Relaxed structures from a DFT study of these cases:
- the reaction SiMe3(NHSiMe3) → hmds* + H* (by N-H scission, opening one of the surface's Si-O bonds; SiMe3(NHSiMe3) = hexamethyldisilazane) on amorphous SiO2 with 4.1 OH per nm²
- the reaction O-H* + SiMe3(NHSiMe3) → O-SiMe3* + SiMe3(NH2) (SiMe3(NHSiMe3) = hexamethyldisilazane) on amorphous SiO2 with 4.1 OH per nm²
- hexamethyldisilazane adsorbed on amorphous SiO2 with 4.1 OH per nm²

They can include metastable forms and reference structures, such as a clean host or a free molecule. Learned potentials proposed many of the starting structures, and made any amorphous part.

A slab (C3H20O60Si30), relaxed in r2SCAN+rVV10 with the first 34 atoms held:
113
Lattice="12.0481 0 0 -0.1842 12.0409 0 0 0 32.5" pbc="T T F"
H 6.495 8.504 6
H 1.397 2.37 6.221
H 5.891 4.253 6.189
H 11.44 11.547 6.236
O 0.269 11.59 6.618
O 0.771 2.226 6.933
O 8.161 3.645 7.092
H 10.634 4.226 7.212
Si 6.606 3.958 7.436
Si 6.571 8.685 7.449
Si 0.771 0.764 7.654
O 7.192 10.182 7.744
H 2.94 4.14 7.884
Si 9.444 3.98 8.027
O 5.941 2.668 8.148
O 7.549 7.546 8.092
O 5.076 8.57 8.086
O 2.237 0.405 8.21
O 6.488 5.182 8.481
O 9.145 0.083 8.704
O 11.695 0.874 8.784
O 9.067 5.368 8.81
O 3.884 10.753 8.875
O 9.703 2.679 8.951
Si 7.654 6.183 8.968
Si 7.948 10.878 9.001
Si 3.326 0.06 9.347
Si 10.2 1.178 9.301
Si 4.285 9.267 9.312
O 8.806 9.659 9.647
O 2.968 8.441 9.835
O 6.863 11.426 10.101
O 5.329 9.28 10.562
O 2.308 11.819 10.685
Si 3.014 4.297 9.33
O 3.011 5.892 9.458
O 4.472 1.164 9.661
Si 5.363 2.516 9.669
O 4.386 3.75 9.987
O 1.81 3.587 10.154
O 7.314 6.423 10.532
Si 2.849 7.019 10.573
O 6.522 2.621 10.817
O 10.338 1.09 10.903
Si 9.201 9.469 11.214
O 1.409 6.782 11.28
O 11.731 3.269 11.54
O 10.687 9.989 11.502
O 4.137 7.027 11.574
Si 1.3 3.31 11.67
O 8.997 7.958 11.712
Si 7.107 11.484 11.703
O 9.039 3.181 11.756
Si 10.45 2.366 11.905
Si 4.96 8.4 11.911
Si 7.611 2.44 12.006
Si 7.652 7.08 11.963
Si 2.006 0.278 12.142
O 7.942 0.861 12.069
O 8.189 10.367 12.103
O 1.947 1.912 12.22
O 0.327 11.786 12.371
O 6.408 8 12.494
O 1.69 4.57 12.642
O 5.858 11.291 12.712
Si 1.172 6.12 12.751
Si 11.432 10.566 12.814
O 3.967 9.253 12.853
O 7.933 6.031 13.149
O 11.71 6.155 13.341
O 2.757 11.614 13.269
O 10.701 1.836 13.4
O 0.242 9.317 13.365
O 7.166 2.781 13.533
O 1.969 7.171 13.715
O 10.364 11.216 13.878
Si 3.359 10.266 13.96
Si 1.168 8.44 14.377
Si 5.949 11.25 14.359
Si 10.336 0.686 14.472
H 8.008 10.363 14.478
Si 8.261 6.413 14.713
O 9.702 7.172 14.732
Si 7.407 1.828 14.842
O 6.245 0.717 14.903
O 8.79 0.967 14.875
Si 11.198 6.576 14.857
O 2.283 9.486 14.892
O 7.131 10.252 14.864
O 4.566 10.681 14.937
H 7.016 8.254 15.161
O 7.118 7.319 15.388
O 0.146 7.748 15.425
O 8.502 5.07 15.579
H 7.859 4.346 15.68
O 11.316 0.785 15.754
O 11.244 5.298 15.844
H 10.356 4.928 15.98
H 11.517 1.655 16.106
O 7.297 2.785 16.129
H 7.039 0.131 17.804
H 5.481 0.959 17.823
H 9.647 1.696 17.833
Si 7.344 2.587 17.802
H 9.653 3.464 17.996
C 6.499 0.987 18.216
H 5.424 4.094 18.159
H 6.942 4.993 18.155
C 9.138 2.547 18.292
C 6.465 4.068 18.487
H 6.447 0.851 19.298
H 9.246 2.448 19.375
H 6.471 4.061 19.579

A slab (H12O60Si29), relaxed in r2SCAN+rVV10 with the first 34 atoms held:
101
Lattice="12.0481 0 0 -0.1842 12.0409 0 0 0 32.5" pbc="T T F"
H 6.495 8.504 6
H 1.397 2.37 6.221
H 5.891 4.253 6.189
H 11.44 11.547 6.236
O 0.269 11.59 6.618
O 0.771 2.226 6.933
O 8.161 3.645 7.092
H 10.634 4.226 7.212
Si 6.606 3.958 7.436
Si 6.571 8.685 7.449
Si 0.771 0.764 7.654
O 7.192 10.182 7.744
H 2.94 4.14 7.884
Si 9.444 3.98 8.027
O 5.941 2.668 8.148
O 7.549 7.546 8.092
O 5.076 8.57 8.086
O 2.237 0.405 8.21
O 6.488 5.182 8.481
O 9.145 0.083 8.704
O 11.695 0.874 8.784
O 9.067 5.368 8.81
O 3.884 10.753 8.875
O 9.703 2.679 8.951
Si 7.654 6.183 8.968
Si 7.948 10.878 9
Si 3.326 0.06 9.346
Si 10.2 1.178 9.301
Si 4.285 9.267 9.312
O 8.806 9.659 9.647
O 2.968 8.441 9.835
O 6.863 11.426 10.101
O 5.329 9.28 10.562
O 2.308 11.819 10.685
Si 3.024 4.288 9.323
O 3.032 5.885 9.444
O 4.472 1.163 9.66
Si 5.366 2.513 9.665
O 4.39 3.746 9.991
O 1.817 3.56 10.124
O 7.332 6.418 10.539
Si 2.855 7.012 10.554
O 6.538 2.625 10.792
O 10.359 1.103 10.903
O 1.402 6.764 11.231
Si 9.172 9.494 11.224
O 11.757 3.274 11.544
O 10.643 10.046 11.519
Si 1.328 3.291 11.648
O 4.129 7.026 11.572
O 9.055 3.202 11.727
O 9.014 7.972 11.702
Si 7.086 11.511 11.711
Si 10.462 2.385 11.895
Si 4.97 8.388 11.912
O 7.974 0.875 12.029
Si 7.629 2.451 11.977
Si 7.689 7.078 11.967
Si 1.991 0.266 12.137
O 8.124 10.351 12.108
O 1.965 1.899 12.215
O 0.302 11.805 12.363
O 6.405 7.945 12.508
O 1.766 4.556 12.592
Si 1.182 6.08 12.689
O 5.827 11.406 12.728
Si 11.395 10.605 12.831
O 4.01 9.236 12.891
O 8.043 6.044 13.153
O 11.715 6.024 13.27
O 2.708 11.563 13.26
O 10.687 1.885 13.408
O 0.176 9.339 13.391
O 7.162 2.815 13.484
O 1.913 7.163 13.669
O 10.359 11.273 13.91
Si 3.329 10.239 13.97
Si 1.088 8.405 14.356
Si 5.872 11.399 14.385
Si 10.282 0.75 14.475
Si 8.388 6.464 14.7
O 8.71 0.938 14.804
Si 7.395 1.926 14.847
H 7.593 8.662 14.816
H 7.965 10.735 14.761
O 6.175 0.863 14.941
Si 11.453 6.191 14.894
O 8.342 8.053 14.909
O 2.243 9.425 14.875
O 7.065 10.424 14.909
O 4.506 10.754 14.939
O 9.875 6.015 15.124
O 0.036 7.645 15.345
H 6.459 5.767 15.609
H 11.956 4.174 15.746
O 0.222 5.081 15.738
O 7.402 5.602 15.687
O 11.219 1.051 15.761
H 7.493 3.851 16.001
O 7.458 2.884 16.121
H 11.143 0.5 16.541

A slab (C6H31NO60Si31), relaxed in r2SCAN+rVV10 with the first 34 atoms held:
129
Lattice="12.0481 0 0 -0.1842 12.0409 0 0 0 32.5" pbc="T T F"
H 6.495 8.504 6
H 1.397 2.37 6.221
H 5.891 4.253 6.189
H 11.44 11.547 6.236
O 0.269 11.59 6.618
O 0.771 2.226 6.933
O 8.161 3.645 7.092
H 10.634 4.226 7.212
Si 6.606 3.958 7.436
Si 6.571 8.685 7.449
Si 0.771 0.764 7.654
O 7.192 10.182 7.744
H 2.94 4.14 7.884
Si 9.444 3.98 8.027
O 5.941 2.668 8.148
O 7.549 7.546 8.092
O 5.076 8.57 8.086
O 2.237 0.405 8.21
O 6.488 5.182 8.481
O 9.145 0.083 8.704
O 11.695 0.874 8.784
O 9.067 5.368 8.81
O 3.884 10.753 8.875
O 9.703 2.679 8.951
Si 7.654 6.183 8.968
Si 7.948 10.878 9
Si 3.326 0.06 9.346
Si 10.2 1.178 9.301
Si 4.285 9.267 9.312
O 8.806 9.659 9.647
O 2.968 8.441 9.835
O 6.863 11.426 10.101
O 5.329 9.28 10.562
O 2.308 11.819 10.685
Si 2.981 4.292 9.341
O 2.86 5.873 9.572
O 4.455 1.179 9.658
Si 5.348 2.53 9.663
O 4.376 3.776 9.971
O 1.804 3.497 10.131
O 7.209 6.511 10.472
Si 2.795 7.053 10.644
O 6.504 2.631 10.807
O 10.354 1.097 10.905
Si 9.22 9.445 11.224
O 1.376 6.923 11.436
O 11.674 3.34 11.49
Si 1.243 3.312 11.639
O 4.112 7.042 11.612
O 10.719 9.867 11.642
O 8.96 7.924 11.696
Si 7.131 11.483 11.711
O 9.007 3.185 11.767
Si 10.426 2.394 11.883
Si 7.587 7.095 11.912
Si 4.956 8.416 11.903
Si 7.571 2.446 12.014
O 7.942 0.877 12.056
O 8.221 10.368 12.082
Si 2.018 0.254 12.156
O 1.763 1.872 12.223
O 6.387 8.019 12.538
O 0.504 11.476 12.549
O 1.67 4.597 12.58
Si 1.012 6.104 12.804
O 3.962 9.306 12.781
O 5.917 11.265 12.753
O 7.733 5.857 12.916
Si 11.383 10.466 13.004
O 11.515 5.829 13.24
O 2.975 11.812 13.203
O 10.775 1.887 13.375
O 7.067 2.806 13.51
Si 3.441 10.396 13.849
O 11.895 9.197 13.9
O 10.32 11.33 13.878
O 1.566 7.112 13.968
Si 6.032 11.268 14.409
Si 10.295 0.782 14.477
H 11.857 3.206 14.503
Si 8.193 5.901 14.462
O 9.425 4.872 14.621
H 7.523 9.563 14.624
O 2.241 9.681 14.617
Si 11.003 5.252 14.701
Si 1.121 8.527 14.681
O 8.787 1.166 14.845
O 8.584 7.453 14.778
Si 7.355 1.929 14.88
O 4.621 10.655 14.91
O 6.272 0.733 14.95
O 7.293 10.436 14.963
O 11.875 3.948 15.123
H 6.117 5.791 15.332
H 3.387 5.954 15.31
H 4.05 7.603 15.301
H 9.37 7.587 15.326
O 6.99 5.402 15.445
H 10.207 9.657 15.711
O 11.274 0.898 15.76
O 11.049 6.358 15.869
C 3.674 6.797 15.937
H 7.101 3.8 16.042
H 11.837 6.919 16.097
O 7.228 2.845 16.183
H 11.261 1.724 16.254
N 0.926 8.17 16.353
H 0.897 11.399 16.523
H 4.49 6.484 16.6
C 10.295 9.485 16.782
Si 2.327 7.349 17.129
H 9.687 8.621 17.061
H 1.283 5.115 17.251
H 9.85 10.355 17.273
Si -0.009 9.277 17.411
C 0.849 10.926 17.505
H 3.713 9.301 17.703
H 1.865 10.849 17.893
C 1.711 5.81 17.979
H 0.284 11.6 18.153
C 3.238 8.504 18.282
H 2.548 5.302 18.466
H 0.953 6.008 18.736
H 4.036 7.934 18.765
H 11.257 7.578 19.027
C 11.827 8.507 19.102
H 2.643 8.966 19.067
H 0.691 8.304 19.661
H 11.228 9.203 19.697

A slab (C6H31NO60Si31), relaxed in r2SCAN+rVV10 with the first 34 atoms held:
129
Lattice="12.0481 0 0 -0.1842 12.0409 0 0 0 32.5" pbc="T T F"
H 6.495 8.504 6
H 1.397 2.37 6.221
H 5.891 4.253 6.189
H 11.44 11.547 6.236
O 0.269 11.591 6.618
O 0.771 2.226 6.933
O 8.161 3.645 7.092
H 10.633 4.226 7.212
Si 6.606 3.958 7.436
Si 6.571 8.685 7.449
Si 0.771 0.764 7.654
O 7.192 10.182 7.744
H 2.94 4.14 7.884
Si 9.444 3.98 8.027
O 5.941 2.668 8.148
O 7.549 7.546 8.092
O 5.076 8.57 8.086
O 2.237 0.405 8.21
O 6.488 5.182 8.481
O 9.145 0.083 8.704
O 11.695 0.874 8.784
O 9.067 5.368 8.81
O 3.884 10.753 8.875
O 9.703 2.679 8.951
Si 7.654 6.183 8.968
Si 7.948 10.878 9.001
Si 3.326 0.06 9.347
Si 10.2 1.178 9.301
Si 4.285 9.267 9.312
O 8.806 9.659 9.647
O 2.968 8.441 9.835
O 6.863 11.426 10.101
O 5.329 9.28 10.562
O 2.308 11.819 10.685
Si 3.02 4.299 9.329
O 3.027 5.895 9.455
O 4.471 1.163 9.659
Si 5.364 2.512 9.667
O 4.387 3.745 9.991
O 1.809 3.606 10.156
O 7.31 6.426 10.531
Si 2.851 7.02 10.569
O 6.527 2.604 10.809
O 10.34 1.091 10.902
Si 9.197 9.466 11.214
O 1.404 6.781 11.263
O 11.72 3.273 11.523
O 10.676 10.002 11.498
O 4.133 7.034 11.574
Si 1.285 3.319 11.664
O 8.999 7.953 11.713
Si 7.107 11.481 11.705
O 9.033 3.175 11.771
Si 10.447 2.363 11.908
Si 4.965 8.4 11.913
Si 7.608 2.419 12.004
Si 7.657 7.072 11.964
Si 2.005 0.292 12.137
O 7.969 0.847 12.056
O 8.17 10.345 12.105
O 1.95 1.928 12.216
O 0.321 11.811 12.357
O 6.405 7.977 12.508
O 1.651 4.581 12.648
Si 1.15 6.14 12.737
O 5.865 11.312 12.727
Si 11.425 10.594 12.802
O 3.982 9.26 12.859
O 7.952 6.002 13.13
O 11.69 6.195 13.329
O 0.253 9.351 13.342
O 2.756 11.626 13.264
O 10.723 1.841 13.4
O 7.121 2.74 13.516
H 3.879 4.829 13.458
O 1.954 7.19 13.698
H 5.559 4.589 13.92
O 10.357 11.238 13.866
Si 3.367 10.284 13.956
C 4.62 5.058 14.224
H 4.77 6.139 14.23
Si 1.166 8.472 14.358
H 7.984 10.275 14.444
Si 5.963 11.247 14.377
Si 10.336 0.704 14.48
Si 8.323 6.269 14.7
O 9.69 7.152 14.747
O 8.805 1.029 14.888
Si 7.399 1.849 14.873
Si 11.209 6.608 14.859
O 2.291 9.498 14.885
O 7.117 10.21 14.861
O 4.564 10.697 14.942
O 6.274 0.699 14.953
H 2.66 2.622 15.14
H 6.942 7.96 15.275
O 0.134 7.803 15.409
H 4.272 1.996 15.477
O 8.697 4.906 15.464
O 7.126 7.035 15.484
H 8.124 4.136 15.71
O 11.328 0.762 15.754
C 3.504 2.685 15.834
Si 4.083 4.456 15.899
O 11.335 5.346 15.858
H 10.477 4.896 15.95
H 1.806 5.404 16.022
O 7.326 2.832 16.137
H 11.383 1.576 16.258
H 6.511 3.441 16.421
H 6.07 5.39 16.547
C 2.721 5.515 16.606
H 2.991 6.574 16.612
H 3.158 2.324 16.804
N 5.556 4.572 16.89
H 2.47 5.226 17.629
H 8.074 5.098 18.625
Si 5.656 4.574 18.656
H 4.914 2.216 18.828
H 7.817 3.359 18.772
H 5.642 7.034 18.903
H 3.553 3.313 19.091
C 7.452 4.334 19.1
H 4.015 6.391 19.13
C 4.617 3.162 19.287
C 5.071 6.21 19.338
H 7.602 4.411 20.18
H 4.738 3.058 20.368
H 5.211 6.25 20.421
